Relaxed structures: Ag2In2S3Te

In Ag2In2S3Te, one S atom in 12 (site 2 of 2) was replaced by P or As. All runs used one cell of 32 atoms, in which the atoms and the lattice relaxed.

Ag2In2S3Te (C2), relaxed in HSE06:
{"group": "C2", "cell": {"a": 13.08, "b": 6.01, "c": 6.138, "beta": 116.81}, "sites": [["Ag", "4c", 0.1385, 0.9997, 0.8634], ["In", "4c", 0.1288, 0.4664, 0.3908], ["S", "2b", 0, 0.2387, 0.5], ["S", "4c", 0.249, 0.2226, 0.2702], ["Te", "2a", 0, 0.7381, 0]]}

Ag2In2S3Te (C2), relaxed in HISS:
{"group": "C2", "cell": {"a": 12.992, "b": 5.986, "c": 6.119, "beta": 116.82}, "sites": [["Ag", "4c", 0.1382, 0.0002, 0.8636], ["In", "4c", 0.1291, 0.4663, 0.3913], ["S", "2b", 0, 0.2411, 0.5], ["S", "4c", 0.2491, 0.2225, 0.2726], ["Te", "2a", 0, 0.735, 0]]}

P substituting for S (site 2 of 2) in Ag2In2S3Te (C2), 1 in 12, spin-polarized, relaxed in HSE06:
32
Lattice="-2.8132 5.9684 5.4847 -2.7291 -5.9878 5.5485 13.083 -0.0934 -0.0947" pbc="T T T"
Ag 10.88 -0.07 0.7
P 2.515 1.254 1.392
In 7.157 -0.266 2.125
S 11.651 1.347 2.707
S 5.202 -1.645 2.765
In 9.733 -3.27 3.298
In 3.185 -0.258 3.294
In 9.709 2.761 3.288
S 1.28 -1.697 4.05
S 7.786 1.32 3.962
S 1.196 4.315 3.975
Ag 6.048 -3.07 4.73
Ag -0.598 -0.052 4.746
Ag 5.896 2.951 4.668
Te 3.86 -4.635 5.503
Te 10.287 -1.668 5.464
Te 3.754 1.348 5.48
Te -2.75 4.492 5.559
Ag 8.09 -0.083 6.13
Ag 1.549 -3.175 6.157
Ag 1.591 2.975 6.187
S 6.245 4.237 6.927
S 6.281 -1.727 6.971
S -0.26 1.311 6.985
In 4.335 -0.304 7.607
In -2.131 -3.266 7.671
In -2.159 2.767 7.66
S 8.907 1.338 8.133
S 2.328 -1.683 8.177
In 0.389 -0.257 8.827
S 5.037 1.206 9.474
Ag -3.316 0.069 10.264

P substituting for S (site 2 of 2) in Ag2In2S3Te (C2), 1 in 12, spin-polarized, relaxed in PBEsol:
32
Lattice="-2.747 5.8858 5.3502 -2.6777 -5.8992 5.3997 13.0288 -0.0758 0.0197" pbc="T T T"
Ag 10.819 -0.039 0.804
P 2.584 1.248 1.277
In 7.131 -0.264 2.138
S 5.195 -1.68 2.75
S -1.385 1.361 2.736
In 3.199 -0.223 3.202
In 9.727 -3.204 3.321
In 9.701 2.709 3.312
S 1.291 -1.644 4.026
S 7.745 1.307 4.001
S 1.193 4.248 3.959
Ag -0.538 -0.044 4.643
Ag 5.927 2.924 4.631
Ag 6.077 -3.007 4.679
Te 3.876 -4.493 5.413
Te 3.781 1.386 5.389
Te -2.721 4.471 5.419
Te 10.295 -1.569 5.452
Ag 1.613 -3.056 6.079
Ag 8.081 -0.07 6.077
Ag 1.626 2.952 6.078
S 6.337 -1.696 6.822
S -0.164 1.303 6.774
S 6.312 4.193 6.778
In -2.013 -3.257 7.47
In 4.384 -0.281 7.49
In -2.076 2.737 7.488
S 8.941 1.283 8.018
S 2.395 -1.689 8.056
In 0.448 -0.248 8.65
S 5.078 1.213 9.384
Ag -3.242 0.045 9.963

P substituting for S (site 2 of 2) in Ag2In2S3Te (C2), 1 in 12, spin-polarized, relaxed in r2SCAN:
32
Lattice="-2.7993 5.9417 5.466 -2.7205 -5.9608 5.527 13.0718 -0.0872 -0.0734" pbc="T T T"
Ag 10.838 -0.039 0.717
P 2.538 1.248 1.371
In 7.146 -0.268 2.123
S 5.204 -1.669 2.767
S -1.419 1.404 2.8
In 9.741 -3.255 3.311
In 3.198 -0.247 3.28
In 9.713 2.74 3.304
S 7.768 1.316 3.974
S 1.18 4.299 3.979
S 1.29 -1.691 4.055
Ag 6.092 -3.034 4.74
Ag -0.56 -0.056 4.74
Ag 5.92 2.966 4.67
Te 3.872 -4.585 5.488
Te 10.285 -1.635 5.471
Te 3.761 1.369 5.47
Te -2.758 4.489 5.542
Ag 1.536 -3.155 6.147
Ag 8.056 -0.074 6.111
Ag 1.579 2.986 6.16
S -0.233 1.305 6.945
S 6.264 4.219 6.905
S 6.293 -1.721 6.954
In -2.105 -3.27 7.639
In 4.334 -0.301 7.588
In -2.142 2.752 7.633
S 8.916 1.306 8.114
S 2.333 -1.698 8.16
In 0.397 -0.257 8.807
S 5.044 1.2 9.469
Ag -3.301 0.08 10.237

P substituting for S (site 2 of 2) in Ag2In2S3Te (C2), 1 in 12, spin-polarized, relaxed in HISS:
32
Lattice="-2.8044 5.9376 5.4767 -2.7188 -5.9593 5.5439 12.9986 -0.0953 -0.1144" pbc="T T T"
Ag 10.812 -0.078 0.673
P 2.482 1.25 1.427
In 7.11 -0.264 2.111
S 11.565 1.35 2.682
S 5.165 -1.625 2.752
In 9.663 -3.262 3.274
In 3.16 -0.268 3.304
In 9.637 2.749 3.27
S 7.736 1.308 3.93
S 1.264 -1.696 4.023
Ag 5.852 2.94 4.647
Ag 6.002 -3.053 4.715
Ag -0.601 -0.043 4.741
Te 10.212 -1.68 5.435
Te 3.829 -4.633 5.486
Te 3.724 1.326 5.47
Te -2.727 4.461 5.545
Ag 1.53 -3.17 6.122
Ag 8.027 -0.087 6.104
Ag 1.569 2.962 6.169
S 6.187 4.21 6.919
S 6.223 -1.726 6.964
S -0.276 1.302 6.986
In 4.296 -0.31 7.588
In -2.163 2.751 7.638
In -2.145 -3.238 7.67
S 2.3 -1.672 8.147
S 8.836 1.338 8.102
In 0.38 -0.26 8.803
S 4.993 1.193 9.432
S -1.527 -1.662 9.498
Ag -3.29 0.086 10.254

As substituting for S (site 2 of 2) in Ag2In2S3Te (C2), 1 in 12, spin-polarized, relaxed in HSE06:
32
Lattice="-2.8088 6.0081 5.4862 -2.7186 -6.0209 5.5457 13.0945 -0.1002 -0.0706" pbc="T T T"
Ag 10.889 -0.063 0.742
As 2.577 1.247 1.276
In 7.158 -0.29 2.157
S 11.657 1.37 2.736
S 5.218 -1.686 2.802
In 9.744 -3.273 3.333
In 3.204 -0.273 3.297
In 9.7 2.766 3.319
S 1.271 -1.686 4.042
S 7.774 1.32 3.976
S 1.228 4.303 3.985
Ag -0.61 -0.034 4.744
Ag 5.895 2.953 4.719
Ag 6.058 -3.106 4.778
Te 3.869 -4.685 5.533
Te 10.296 -1.666 5.496
Te 3.759 1.331 5.498
Te -2.776 4.504 5.565
Ag 8.087 -0.086 6.139
Ag 1.722 -3.027 6.179
Ag 1.616 2.98 6.221
S 6.293 -1.739 7.003
S -0.257 1.321 7.001
S 6.259 4.268 6.957
In 4.372 -0.283 7.646
In -2.113 -3.286 7.658
In -2.15 2.792 7.667
S 8.905 1.37 8.123
S 2.366 -1.652 8.249
In 0.391 -0.245 8.843
S 5.066 1.227 9.512
Ag -3.366 -0.063 10.07

As substituting for S (site 2 of 2) in Ag2In2S3Te (C2), 1 in 12, spin-polarized, relaxed in PBEsol:
32
Lattice="-2.7468 5.9166 5.3514 -2.664 -5.922 5.3988 13.0473 -0.0904 0.0457" pbc="T T T"
Ag 10.829 -0.033 0.849
As 2.648 1.233 1.159
In 7.138 -0.29 2.172
S -1.394 1.389 2.747
S 5.219 -1.726 2.792
In 3.225 -0.247 3.204
In 9.702 2.715 3.348
In 9.746 -3.206 3.359
S 1.281 -1.631 4.018
S 7.743 1.305 4.017
S 1.225 4.224 3.967
Ag -0.547 -0.026 4.647
Ag 6.099 -3.051 4.729
Ag 5.93 2.91 4.689
Te 3.888 -4.533 5.449
Te 3.782 1.364 5.405
Te -2.743 4.493 5.432
Te 10.311 -1.572 5.491
Ag 1.762 -2.919 6.095
Ag 8.083 -0.08 6.083
Ag 1.648 2.956 6.111
S -0.159 1.31 6.79
S 6.327 4.214 6.813
S 6.353 -1.711 6.855
In -1.996 -3.278 7.457
In 4.42 -0.269 7.524
In -2.067 2.757 7.492
S 8.944 1.308 8.006
S 2.435 -1.664 8.134
In 0.456 -0.237 8.669
S 5.114 1.219 9.421
Ag -3.28 -0.077 9.779

As substituting for S (site 2 of 2) in Ag2In2S3Te (C2), 1 in 12, spin-polarized, relaxed in r2SCAN:
32
Lattice="-2.7946 5.9825 5.4623 -2.7062 -5.993 5.5185 13.0879 -0.0978 -0.0421" pbc="T T T"
Ag 10.845 -0.027 0.767
As 2.61 1.24 1.233
In 7.149 -0.294 2.157
S 5.222 -1.711 2.808
S 11.668 1.341 2.759
In 9.758 -3.254 3.349
In 3.216 -0.261 3.27
In 9.712 2.746 3.339
S 1.282 -1.677 4.043
S 7.766 1.312 3.99
S 1.219 4.277 3.985
Ag -0.569 -0.035 4.732
Ag 5.927 2.95 4.729
Ag 6.11 -3.073 4.787
Te 3.886 -4.631 5.518
Te 10.302 -1.63 5.507
Te 3.764 1.348 5.481
Te -2.791 4.504 5.55
Ag 8.058 -0.081 6.123
Ag 1.72 -3 6.178
Ag 1.605 2.99 6.195
S 6.281 4.25 6.933
S 6.31 -1.735 6.985
S -0.228 1.314 6.957
In -2.074 -3.293 7.61
In 4.376 -0.281 7.622
In -2.131 2.775 7.637
S 8.916 1.338 8.103
S 2.38 -1.664 8.242
In 0.404 -0.243 8.821
S 5.082 1.221 9.502
Ag -3.355 -0.07 10.027

As substituting for S (site 2 of 2) in Ag2In2S3Te (C2), 1 in 12, spin-polarized, relaxed in HISS:
32
Lattice="-2.7963 5.9831 5.4762 -2.7079 -5.9961 5.5351 13.008 -0.0985 -0.0862" pbc="T T T"
Ag 10.817 -0.066 0.721
As 2.546 1.243 1.299
S 8.997 -1.736 1.472
In 7.108 -0.29 2.144
S 11.576 1.377 2.711
S 5.179 -1.667 2.791
In 9.675 -3.261 3.31
In 3.18 -0.277 3.298
In 9.629 2.754 3.299
S 7.725 1.309 3.943
S 1.26 -1.682 4.012
S 1.224 4.288 3.96
Ag -0.609 -0.023 4.737
Ag 5.852 2.943 4.7
Ag 6.009 -3.093 4.763
Te 3.836 -4.683 5.516
Te 10.223 -1.672 5.466
Te 3.728 1.313 5.483
Te -2.76 4.469 5.548
Ag 8.028 -0.084 6.114
Ag 1.715 -3.004 6.15
Ag 1.595 2.973 6.2
S 6.236 -1.735 6.994
S -0.271 1.315 7
In -2.117 -3.261 7.648
In 4.336 -0.282 7.624
In -2.15 2.779 7.645
S 8.835 1.377 8.091
S 2.342 -1.631 8.222
In 0.381 -0.243 8.819
S 5.029 1.22 9.467
Ag -3.352 -0.054 10.051
